Relaxed structures: P63/mcm Ta5N6(0001) on P-31m SrSb2O6(11-20)

2 cells of Ta5N6(0001) on 1 of SrSb2O6(11-20), with [11-20] along [0001]; the film is strained by +3.3% and +2.1% in the plane and −2.0% along its normal. The learned potential PET-MAD placed the film on the substrate, for up to three pairs of terminations. DFT then relaxed up to 6 Å on each side of the interface, with the rest of the substrate held and the rest of the film rigid, and the same atoms of each slab alone.

The interface (36 N, 42 O, 14 Sb, 7 Sr and 30 Ta atoms), relaxed in r2SCAN+rVV10:
129
Lattice="5.3474 0 0 0 9.1558 0 0 0 48" pbc="T T F"
O 1.588 1.703 6.987
O 1.588 7.448 6.984
O 1.15 4.577 7.569
Sb 2.304 6.115 8.049
Sr 0.118 9.154 8
Sb 2.303 3.039 8.051
O 3.579 4.576 8.315
O 3.697 1.841 8.977
O 3.698 7.312 8.976
O 1.461 2.849 9.811
O 1.457 6.308 9.806
O 1.571 -0.001 10.018
Sr 5.216 4.577 10.573
Sb 2.681 1.53 10.674
Sb 2.68 7.623 10.673
O 3.814 9.153 11.276
O 3.788 2.849 11.674
O 3.786 6.303 11.673
O 1.566 1.726 12.328
O 1.566 7.43 12.328
O 1.566 4.578 12.673
Sr 0 0 13.324
Sb 2.674 3.052 13.324
Sb 2.674 6.104 13.324
O 3.781 4.578 13.974
O 3.781 1.726 14.32
O 3.781 7.43 14.32
O 1.566 2.852 14.971
O 1.566 6.303 14.971
O 1.566 0 15.316
Sb 2.674 1.526 15.967
Sr 0 4.578 15.967
Sb 2.674 7.63 15.967
O 3.781 0 16.617
O 3.781 2.852 16.963
O 3.781 6.303 16.963
O 1.566 1.726 17.614
O 1.566 7.43 17.614
O 1.566 4.578 17.959
Sr 0 0 18.61
Sb 2.674 3.052 18.61
Sb 2.674 6.104 18.61
O 3.781 4.578 19.261
O 3.721 1.728 19.649
O 3.773 7.441 19.594
O 1.572 6.275 20.243
O 1.54 2.923 20.264
O 1.494 0.006 20.63
Sb 2.656 7.63 21.214
Sb 2.57 1.571 21.282
Sr 0.001 4.619 21.452
O 3.712 0.035 21.832
O 3.764 2.777 22.379
O 3.783 6.469 22.371
O 1.425 7.321 22.717
O 1.43 1.818 22.875
O 1.768 4.595 23.516
Sr 5.311 8.977 23.56
Sb 2.749 2.978 24.072
Sb 2.542 6.37 24.059
O 2.791 9.073 24.625
O 4.351 4.313 24.654
O 0.462 6.718 25.019
Ta 5.117 5.358 26.033
Ta 2.514 0.495 26.329
N 1.392 5.116 27.315
N 4.155 0.524 27.377
N 1.598 2.007 27.367
N 4.23 3.71 27.441
N 4.263 6.586 27.397
N 1.588 8.27 27.394
Ta 0.626 3.528 28.545
Ta 0.566 0.586 28.62
Ta 3.39 2.155 28.62
Ta 3.233 5.144 28.581
Ta 0.692 6.693 28.608
Ta 3.332 8.083 28.642
N 1.549 2.079 29.946
N 1.499 5.103 29.914
N 4.189 0.528 29.957
N 4.194 3.627 29.975
N 4.23 6.651 29.957
N 1.504 8.212 29.962
Ta 2.435 0.565 31.04
Ta 5.084 5.118 31.034
Ta 2.399 3.621 31.107
Ta 5.106 8.184 31.167
N 0.664 0.514 32.377
N 3.251 2.08 32.381
N 0.661 3.652 32.377
N 3.337 5.092 32.377
N 0.577 6.658 32.381
N 3.334 8.23 32.377
Ta 4.228 0.601 33.7
Ta 1.46 2.083 33.699
Ta 4.23 3.563 33.697
Ta 1.554 5.179 33.7
Ta 4.134 6.661 33.699
Ta 1.556 8.141 33.697
N 0.662 0.512 35.018
N 3.251 2.083 35.016
N 0.662 3.652 35.021
N 3.336 5.09 35.018
N 0.577 6.661 35.016
N 3.336 8.229 35.021
Ta 2.41 0.553 36.248
Ta 5.084 5.13 36.248
Ta 2.416 3.607 36.292
Ta 5.089 8.185 36.292
N 4.147 0.537 37.492
N 1.561 2.046 37.498
N 4.203 3.658 37.495
N 1.473 5.115 37.492
N 4.235 6.623 37.498
N 1.529 8.236 37.495
Ta 0.54 0.569 38.797
Ta 3.366 2.144 38.794
Ta 0.663 3.523 38.794
Ta 3.214 5.146 38.797
Ta 0.692 6.722 38.794
Ta 3.337 8.101 38.794
N 4.13 0.541 40.118
N 1.57 2.028 40.121
N 4.221 3.663 40.114
N 1.456 5.119 40.118
N 4.244 6.606 40.121
N 1.547 8.241 40.114
Ta 2.418 0.549 40.976
Ta 5.092 5.127 40.976

The strained slab of P63/mcm Ta5N6(0001) alone (36 N and 30 Ta atoms), relaxed in r2SCAN+rVV10:
66
Lattice="5.3474 0 0 0 9.1558 0 0 0 28" pbc="T T F"
Ta 2.416 0.54 6.723
Ta 5.09 5.118 6.723
N 4.14 0.519 7.591
N 1.566 2.031 7.593
N 4.206 3.645 7.592
N 1.466 5.097 7.591
N 4.24 6.609 7.593
N 1.532 8.223 7.592
Ta 0.539 0.561 8.904
Ta 3.373 2.125 8.904
Ta 0.654 3.501 8.905
Ta 3.213 5.139 8.904
Ta 0.699 6.703 8.904
Ta 3.328 8.078 8.905
N 4.156 0.506 10.217
N 1.591 2.049 10.22
N 4.189 3.646 10.222
N 1.483 5.084 10.217
N 4.265 6.626 10.22
N 1.516 8.224 10.222
Ta 2.431 0.532 11.395
Ta 5.105 5.11 11.395
Ta 2.417 3.608 11.491
Ta 5.091 8.186 11.491
N 0.666 0.5 12.678
N 3.253 2.066 12.683
N 0.663 3.638 12.679
N 3.339 5.078 12.678
N 0.579 6.644 12.683
N 3.336 8.216 12.679
Ta 4.23 0.587 14.002
Ta 1.462 2.069 14
Ta 4.232 3.549 13.999
Ta 1.557 5.165 14.002
Ta 4.136 6.647 14
Ta 1.558 8.127 13.999
N 0.664 0.498 15.319
N 3.253 2.069 15.318
N 0.665 3.638 15.322
N 3.338 5.076 15.319
N 0.579 6.647 15.318
N 3.338 8.215 15.322
Ta 2.412 0.539 16.55
Ta 5.086 5.116 16.55
Ta 2.418 3.593 16.594
Ta 5.091 8.171 16.594
N 4.149 0.523 17.794
N 1.563 2.031 17.8
N 4.205 3.644 17.797
N 1.475 5.101 17.794
N 4.237 6.609 17.8
N 1.532 8.222 17.797
Ta 0.543 0.554 19.099
Ta 3.368 2.13 19.096
Ta 0.666 3.509 19.096
Ta 3.216 5.132 19.099
Ta 0.695 6.707 19.096
Ta 3.339 8.087 19.096
N 4.132 0.527 20.42
N 1.572 2.014 20.423
N 4.223 3.649 20.416
N 1.458 5.105 20.42
N 4.246 6.592 20.423
N 1.549 8.227 20.416
Ta 2.42 0.535 21.278
Ta 5.094 5.113 21.278
